Relaxed crystal structures

CsGdS4 (P4/nbm), relaxed in r2SCAN:
{"group": "P4/nbm", "origin": 2, "cell": {"a": 6.012, "c": 8.676}, "sites": [["Cs", "2a", 0.25, 0.25, 0], ["Gd", "2b", 0.25, 0.25, 0.5], ["S", "8m", 0.1262, 0.8738, 0.3116]]}

Gd3Cu3Sb4 (I-43d), relaxed in r2SCAN:
{"group": "I-43d", "cell": {"a": 9.628}, "sites": [["Gd", "12a", 0.375, 0, 0.25], ["Cu", "12b", 0.875, 0, 0.25], ["Sb", "16c", 0.0779, 0.0779, 0.0779]]}

CsGdS4 (P4/nbm), relaxed in HSE06:
{"group": "P4/nbm", "origin": 2, "cell": {"a": 6.014, "c": 8.66}, "sites": [["Cs", "2a", 0.25, 0.25, 0], ["Gd", "2b", 0.25, 0.25, 0.5], ["S", "8m", 0.1269, 0.8731, 0.3122]]}

Gd3As2Te (P-3m1), relaxed in r2SCAN:
{"group": "P-3m1", "cell": {"a": 4.223, "c": 10.497}, "sites": [["Gd", "1a", 0, 0, 0], ["Gd", "2d", "1/3", "2/3", 0.3061], ["As", "2d", "1/3", "2/3", 0.8394], ["Te", "1b", 0, 0, 0.5]]}

Gd3As2Te (C2/m), relaxed in r2SCAN:
{"group": "C2/m", "cell": {"a": 7.341, "b": 12.686, "c": 7.377, "beta": 109.39}, "sites": [["Te", "4g", 0, 0.1662, 0], ["As", "2b", 0, 0.5, 0], ["As", "2c", 0, 0, 0.5], ["As", "4h", 0, 0.671, 0.5], ["Gd", "4i", 0.2727, 0, 0.2677], ["Gd", "8j", 0.248, 0.3411, 0.2678]]}

GdAs (Fm-3m), relaxed in r2SCAN:
{"group": "Fm-3m", "cell": {"a": 5.889}, "sites": [["Gd", "4a", 0, 0, 0], ["As", "4b", 0.5, 0.5, 0.5]]}
